Relaxed structures from a DFT study of a Si dangling bond (backed by two Si and one O) near the interface of Hf0.5Zr0.5O2/SiO2 on Si(001)

They can include metastable forms and reference structures, such as a clean host or a free molecule. Learned potentials proposed many of the starting structures, and made any amorphous part.

A reaction's end (H5Hf17O130Si122Zr16, net moment 1 μB), relaxed in HSE06:
290
Lattice="10.8885 0 0 0 10.8885 0 1.0861 -0.355 38.0228" pbc="T T T"
O 2.88 2.438 0.112
O 3.062 8.236 0.053
Si 1.424 1.683 0.155
O 8.393 8.019 0.244
Si 3.968 3.663 0.305
Si 9.495 9.211 0.306
Si 2.036 7.016 0.4
Si 7.262 6.891 0.529
Si 7.528 1.754 0.576
Si 9.227 3.496 0.647
Si 4.184 9.315 0.555
Si 0.287 8.101 1.591
Si 5.688 2.702 1.687
Si 3.011 5.34 1.703
Si 8.475 10.834 1.725
Si 8.359 5.301 1.839
Si 5.701 8.07 1.812
Si 0.155 2.612 1.861
Si 3.088 10.757 1.998
Si 9.833 6.725 3.034
Si 1.584 4.039 3.084
Si 4.355 6.67 3.138
Si 1.563 9.416 3.12
Si 7.074 9.488 3.099
Si 9.799 1.189 3.211
Si 4.416 1.344 3.158
Si 6.953 4.029 3.187
Si 2.968 2.68 4.446
Si 2.955 8.054 4.449
Si 8.454 8.091 4.413
Si 8.384 2.623 4.461
Si 0.252 5.39 4.462
Si 0.276 10.76 4.549
Si 5.731 10.826 4.498
Si 5.67 5.379 4.572
Si 1.637 1.298 5.831
Si 9.764 4.01 5.801
Si 1.608 6.724 5.837
Si 7.088 6.761 5.832
Si 4.324 9.448 5.805
Si 7.067 1.285 5.864
Si 4.291 4.009 5.867
Si 9.774 9.415 5.854
Si 2.986 -0.065 7.191
Si 5.683 2.649 7.183
Si 0.248 2.658 7.17
Si 2.953 5.386 7.204
Si 8.425 5.373 7.189
Si 0.25 8.068 7.199
Si 5.703 8.113 7.181
Si 8.428 10.807 7.188
Si 9.771 1.293 8.533
Si 1.594 4.034 8.541
Si 7.037 4.012 8.535
Si 4.334 6.74 8.54
Si 1.607 9.45 8.532
Si 7.064 9.474 8.549
Si 4.348 1.302 8.557
Si 9.775 6.73 8.569
Si 5.729 -0.043 9.904
Si 8.386 2.641 9.889
Si 2.991 2.707 9.877
Si 5.688 5.375 9.899
Si 11.131 5.374 9.921
Si 2.99 8.117 9.895
Si 8.406 8.105 9.914
Si 11.107 10.794 9.872
Si 1.603 1.307 11.117
Si 9.716 4.021 11.232
Si 1.618 6.759 11.247
Si 4.387 9.476 11.234
Si 7.06 1.297 11.32
Si 4.352 4.039 11.305
Si 7.022 6.751 11.256
Si 9.743 9.472 11.299
Si 3.009 0.025 12.447
Si 11.092 2.59 12.461
Si 8.373 5.403 12.606
Si 3.002 5.459 12.63
Si 11.147 8.113 12.609
Si 8.365 -0.1 12.723
Si 5.712 2.669 12.691
Si 5.713 8.123 12.656
Si 1.56 3.987 13.725
Si 1.7 9.55 13.781
Si 4.316 1.26 13.971
Si 9.81 1.27 13.958
Si 9.762 6.762 13.957
Si 7.04 4.073 14.057
Si 4.282 6.874 14.072
Si 7.031 9.424 14.173
Si 2.652 2.473 15.088
Si 10.968 5.128 15.085
Si 0.59 0.139 15.186
Si 8.753 2.921 15.213
Si 5.88 5.728 15.334
Si 3.312 8.729 15.256
Si 5.132 10.343 15.266
Si 8.269 7.802 15.48
O 1.597 1.346 15.617
O 9.876 4.031 15.686
O 7.096 6.716 15.789
H 0.869 5.749 16.17
O 3.055 3.303 16.425
O 8.196 2.168 16.551
O 11.239 10.217 16.592
H 5.422 -0.126 16.667
O 5.117 5.395 16.734
O 2.534 8.633 16.73
O 8.94 8.088 16.959
Si 1.323 9.342 17.57
O 6.499 3.571 17.899
Si 7.872 2.728 18.032
Si 2.595 3.371 17.972
O 10.05 5.917 17.995
O 1.08 3.983 18.103
Si 5.319 4.646 18.141
Si 9.811 7.506 18.208
O 11.256 8.229 18.246
O 9.235 3.485 18.519
O 2.661 1.891 18.587
O 3.838 4.19 18.645
Si 10.513 4.504 18.657
O 1.986 10.25 18.733
O 7.444 1.539 19.008
O 5.929 5.58 19.313
Si 2.061 0.759 19.552
O 9.032 7.759 19.634
O 11.441 1.257 19.912
O 6.635 10.121 20.005
O 10.722 4.767 20.228
Si 7.513 0.581 20.291
O 9.106 0.282 20.472
Si 6.359 5.239 20.836
O 2.922 0.622 20.903
Si 10.372 1.054 21.078
O 7.808 4.606 21.123
Si 9.203 8.031 21.228
Hf 5.98 8.845 21.337
O 5.268 4.209 21.481
O 6.339 6.718 21.517
O 10.372 8.994 21.595
O 7.064 1.247 21.68
O 3.246 5.811 21.716
Zr 9.713 4.51 21.838
O 10.02 2.447 21.902
O 4.127 8.29 21.921
O 7.855 8.608 22.032
O 9.331 6.636 22.097
O 2.84 3.2 22.208
Si 3.877 4.418 22.242
O 1.539 7.734 22.198
O 11.014 0.322 22.375
Si 3.008 7.238 22.417
O 5.412 10.307 22.623
Hf 3.122 1.095 22.812
O 11.267 4.837 23.181
Zr 0.678 9.277 23.152
O 2.572 10.016 23.315
Zr 7.575 6.69 23.353
Hf 6.567 0.906 23.572
O 4.876 1.983 23.602
O 1.569 1.875 23.759
O 3.827 4.645 23.897
O 6.449 5.078 23.861
Hf 10.418 1.603 23.974
O 8.392 2.039 24.033
O 8.839 4.931 23.97
O 3.333 7.258 24.088
O 5.863 7.67 24.074
Hf 1.827 3.882 24.218
Zr 4.424 9.254 24.168
O 11.453 7.89 24.715
O 10.605 -0.196 24.788
Zr 10.41 6.084 24.77
O 8.705 7.508 24.816
O 6.213 10.22 24.948
Hf 5.02 5.987 25.026
O 3.686 0.391 25.109
Zr 7.491 3.678 25.058
O 10.982 3.121 25.299
O 1.368 5.539 25.491
O 6.557 1.748 25.565
Zr 4.52 2.263 25.757
O 2.686 3.068 25.946
O 5.569 4.087 25.971
Hf 2.129 7.377 26.063
O 3.679 8.83 26.074
O 6.676 6.344 26.359
O 3.743 6.103 26.561
O 9.769 6.068 26.643
O 8.597 9.818 26.576
Zr 6.804 -0.186 26.817
Hf 8.283 7.646 26.824
Hf 10.509 10.501 26.833
O 1.438 0.836 26.907
O 1.251 9.183 26.927
O 7.967 3.821 26.955
Zr 2.999 10.534 26.955
O 9.915 1.528 27.118
Hf 0.908 2.777 27.207
O 4.686 0.96 27.386
O 6.503 8.866 27.622
Zr 6.477 4.998 27.929
O 1.877 6.937 28.104
O 9.946 7.99 28.087
O 7.251 1.215 28.23
O 10.372 3.991 28.237
Hf 8.855 2.584 28.444
O 2.224 3.831 28.384
O 4.888 3.736 28.492
Zr 3.336 5.534 28.551
O 8.003 6.248 28.575
Hf 9.937 5.934 28.803
O 5.183 6.469 28.906
O 2.746 9.775 28.943
O 10.59 10.395 28.923
Zr 11.688 8.58 29.046
Zr 5.583 1.968 29.247
O 0.892 1.931 29.405
O 7.268 3.538 29.461
Hf 5.751 8.394 29.453
O 5.386 10.527 29.686
O 3.721 1.575 29.947
O 11.045 7.007 30.186
O 9.238 1.96 30.331
Hf 2.326 3.02 30.269
O 2.89 5.147 30.443
O 7.354 8.257 30.45
Zr 10.857 0.558 30.634
Hf 3.598 10.433 30.574
O 9.507 4.772 30.74
O 4.397 8.55 30.971
O 11.75 9.43 30.962
O 5.805 2.612 31.308
Zr 7.881 3.33 31.473
O 1.947 0.93 31.638
O 0.996 3.764 31.684
Si 10.529 4.6 31.964
Si 7.686 8.482 32.01
O 3.446 3.434 32.165
O 7.062 5.032 32.178
Hf 11.131 7.945 32.224
O 9.857 0.183 32.344
O 2.364 7.285 32.333
O 9.146 7.93 32.282
O 7.443 10.033 32.359
Zr 2.463 5.254 32.532
Si 4.798 2.677 32.586
O 7.77 1.773 32.676
O 11.19 5.884 32.673
O 6.485 7.687 32.848
O 3.178 9.918 32.764
O 4.249 1.183 32.94
Si 8.383 0.32 32.979
Si 2.728 0.56 33.037
O 9.652 3.712 33.045
O 4.712 6.043 33.028
Hf 4.027 8.031 33.028
Si 6.353 6.04 33.187
O 5.43 3.38 33.917
O 11.157 8.76 34.036
O 1.882 0.917 34.33
O 2.441 5.301 34.487
O 8.251 0.129 34.599
O 7.123 5.95 34.623
Si 9.911 3.55 34.696
O 11.473 3.094 34.898
O 3.389 7.719 34.896
O 3.465 2.626 35.327
O 8.787 2.568 35.272
O 9.567 4.995 35.296
Si 1.885 2.183 35.357
Si 5.095 2.827 35.43
O 9.224 7.536 35.373
Si 2.441 6.544 35.522
Si 10.735 8.177 35.471
Si 7.812 1.306 35.612
O 6.198 1.614 35.554
Si 8.438 6.136 35.569
O 11.807 7.017 35.814
O 10.814 9.225 36.74
O 5.379 3.737 36.753
O 1.61 1.741 36.861
O 2.892 5.966 36.972
O 8.168 0.862 37.112
O 7.872 5.996 37.083
H 10.708 3.6 37.321
H 5.873 9.613 37.387
H 2.683 -0.132 37.976
